Relaxed surfaces of MnTiO3 (R-3)

Miller indices refer to the conventional cell with roughly a = 5.1 Å, c = 14.3 Å. A slab's termination, or an adsorbate's site, needn't be the most stable one. Unless it was free, the lattice is the bulk crystal's, which may come from another functional.

A (01-12) slab with CO added as an adsorbate (1 C, 8 Mn, 25 O and 8 Ti atoms), relaxed in r2SCAN+U with the first 12 atoms held:
42
Lattice="5.1433 5.6132 0 -5.1433 5.6132 0 0 0 20.9774" pbc="T T F"
O -0.671 3.152 6.177
O -0.671 8.766 6.178
O -1.595 6.076 6.362
O 3.548 6.076 6.364
Mn -2.414 4.122 6.566
Mn 2.729 4.122 6.567
Ti -0.175 1.506 6.77
Ti -0.175 7.118 6.77
O -4.052 5.574 7.157
O 1.09 5.574 7.158
O 1.625 2.498 7.358
O 1.626 8.111 7.357
Mn 0.066 4.024 8.078
Ti -2.665 6.611 8.07
Ti 2.477 6.612 8.069
Mn 0.076 9.633 8.096
O -0.887 1.768 8.473
O -0.887 7.378 8.475
O 3.282 4.688 8.642
O -1.867 4.692 8.65
O -3.287 6.533 9.833
O 1.845 6.531 9.821
O 0.885 3.85 10.002
O 0.874 9.469 10.029
Mn -0.064 1.615 10.391
Ti -2.506 4.607 10.4
Ti 2.676 4.611 10.402
Mn -0.077 7.231 10.404
O -1.628 3.123 11.113
O -1.628 8.725 11.133
O -1.096 5.657 11.319
O 4.053 5.673 11.275
Ti 0.173 4.125 11.704
Ti 0.161 9.733 11.793
Mn -2.74 7.102 11.904
Mn 2.423 7.106 11.872
O 1.611 5.149 12.12
O -3.552 5.157 12.15
O 0.665 2.474 12.305
O 0.69 8.063 12.302
C -0.978 9.862 13.926
O 3.652 4.19 14.923

A (01-12) slab with CO added as an adsorbate (1 C, 8 Mn, 25 O and 8 Ti atoms), relaxed in r2SCAN+U with the first 12 atoms held:
42
Lattice="5.1433 5.6132 0 -5.1433 5.6132 0 0 0 20.9774" pbc="T T F"
O -0.671 3.152 6.177
O -0.671 8.766 6.178
O -1.595 6.076 6.362
O 3.548 6.076 6.364
Mn -2.414 4.122 6.566
Mn 2.729 4.122 6.567
Ti -0.175 1.506 6.77
Ti -0.175 7.118 6.77
O -4.052 5.574 7.157
O 1.09 5.574 7.158
O 1.625 2.498 7.358
O 1.626 8.111 7.357
Mn 0.066 4.024 8.076
Ti -2.665 6.612 8.07
Ti 2.477 6.612 8.069
Mn 0.078 9.632 8.096
O -0.888 1.769 8.472
O -0.887 7.378 8.475
O 3.283 4.688 8.643
O -1.867 4.691 8.65
O -3.289 6.532 9.831
O 1.847 6.531 9.823
O 0.885 3.853 10
O 0.872 9.467 10.032
Mn -0.067 1.613 10.39
Ti -2.506 4.606 10.399
Ti 2.676 4.613 10.4
Mn -0.076 7.231 10.405
O -1.628 3.121 11.115
O -1.628 8.728 11.135
O -1.097 5.656 11.317
O 4.052 5.672 11.279
Ti 0.173 4.125 11.699
Ti 0.162 9.731 11.792
Mn -2.741 7.102 11.898
Mn 2.421 7.106 11.879
O 1.609 5.148 12.123
O -3.552 5.156 12.148
O 0.666 2.476 12.303
O 0.689 8.063 12.309
C -0.971 9.928 13.922
O 3.632 4.327 14.907

A (01-12) slab with H2O added as an adsorbate (2 H, 8 Mn, 25 O and 8 Ti atoms), relaxed in r2SCAN+U with the first 12 atoms held:
43
Lattice="5.1433 5.6132 0 -5.1433 5.6132 0 0 0 20.9774" pbc="T T F"
O -0.671 3.152 6.177
O -0.671 8.766 6.178
O -1.595 6.076 6.362
O 3.548 6.076 6.364
Mn -2.414 4.122 6.566
Mn 2.729 4.122 6.567
Ti -0.175 1.506 6.77
Ti -0.175 7.118 6.77
O -4.052 5.574 7.157
O 1.09 5.574 7.158
O 1.625 2.498 7.358
O 1.626 8.111 7.357
Mn 0.099 4.013 8.114
Ti -2.668 6.613 8.066
Ti 2.48 6.609 8.071
Mn 0.058 9.642 8.077
O -0.886 1.762 8.472
O -0.891 7.385 8.472
O -1.847 4.686 8.615
O 3.266 4.685 8.658
O -3.297 6.519 9.827
O 1.854 6.527 9.834
O 0.893 9.495 10.003
O 0.867 3.841 10.071
Mn -0.073 1.644 10.403
Ti -2.433 4.605 10.362
Ti 2.62 4.594 10.413
Mn -0.062 7.232 10.386
O -1.623 3.094 11.074
O -1.611 8.737 11.129
O -1.086 5.672 11.232
O 4.069 5.655 11.327
Ti 0.193 9.747 11.7
Ti 0.142 4.124 11.878
Mn -2.723 7.11 11.868
Mn 2.412 7.096 11.875
O -3.461 5.103 12.203
O 1.597 5.153 12.153
O 0.687 2.452 12.34
O 0.684 8.098 12.298
H -2.125 4.594 13.193
O -1.225 4.396 13.582
H -1.321 3.65 14.182

A (01-12) slab with H2O added as an adsorbate (2 H, 8 Mn, 25 O and 8 Ti atoms), relaxed in r2SCAN+U with the first 12 atoms held:
43
Lattice="5.1433 5.6132 0 -5.1433 5.6132 0 0 0 20.9774" pbc="T T F"
O -0.671 3.152 6.177
O -0.671 8.766 6.178
O -1.595 6.076 6.362
O 3.548 6.076 6.364
Mn -2.414 4.122 6.566
Mn 2.729 4.122 6.567
Ti -0.175 1.506 6.77
Ti -0.175 7.118 6.77
O -4.052 5.574 7.157
O 1.09 5.574 7.158
O 1.625 2.498 7.358
O 1.626 8.111 7.357
Mn 0.072 4.018 8.078
Ti -2.668 6.611 8.072
Ti 2.48 6.614 8.076
Mn 0.068 9.636 8.072
O -0.882 1.762 8.48
O -0.89 7.388 8.468
O -1.855 4.692 8.648
O 3.278 4.696 8.653
O -3.28 6.518 9.822
O 1.841 6.54 9.831
O 0.88 3.831 10.014
O 0.885 9.443 10.01
Mn -0.026 1.611 10.413
Ti 2.654 4.6 10.408
Ti -2.467 4.659 10.409
Mn -0.1 7.223 10.379
O -1.639 3.136 11.134
O -1.624 8.735 11.11
O -1.071 5.654 11.294
O 4.064 5.656 11.307
Ti 0.166 4.115 11.719
Ti 0.163 9.759 11.675
Mn 2.401 7.124 11.875
O -3.563 5.158 12.12
O 1.597 5.162 12.117
Mn -2.712 7.115 12.142
O 0.644 2.475 12.334
O 0.639 8.087 12.376
H -0.448 7.513 13.312
O -1.304 7.193 13.779
H -1.436 7.752 14.548

A (01-12) slab (8 Mn, 24 O and 8 Ti atoms), relaxed in r2SCAN+U with the first 12 atoms held:
40
Lattice="5.1433 5.6132 0 -5.1433 5.6132 0 0 0 20.9774" pbc="T T F"
O -0.671 3.152 6.177
O -0.671 8.766 6.178
O -1.595 6.076 6.362
O 3.548 6.076 6.364
Mn -2.414 4.122 6.566
Mn 2.729 4.122 6.567
Ti -0.175 1.506 6.77
Ti -0.175 7.118 6.77
O -4.052 5.574 7.157
O 1.09 5.574 7.158
O 1.625 2.498 7.358
O 1.626 8.111 7.357
Mn 0.067 4.021 8.075
Ti -2.666 6.613 8.072
Ti 2.478 6.613 8.072
Mn 0.068 9.634 8.075
O -0.885 1.766 8.476
O -0.886 7.378 8.476
O -1.862 4.693 8.651
O 3.282 4.694 8.65
O -3.289 6.534 9.829
O 1.854 6.533 9.828
O 0.875 3.852 10.002
O 0.875 9.463 10.003
Mn -0.074 1.596 10.403
Ti -2.487 4.616 10.405
Ti 2.658 4.615 10.405
Mn -0.076 7.207 10.402
O -1.636 3.119 11.121
O -1.637 8.73 11.122
O -1.101 5.655 11.321
O 4.044 5.654 11.319
Ti 0.166 4.114 11.707
Ti 0.165 9.722 11.708
Mn -2.739 7.106 11.912
Mn 2.407 7.11 11.911
O -3.56 5.152 12.118
O 1.585 5.156 12.116
O 0.661 2.465 12.3
O 0.661 8.075 12.3
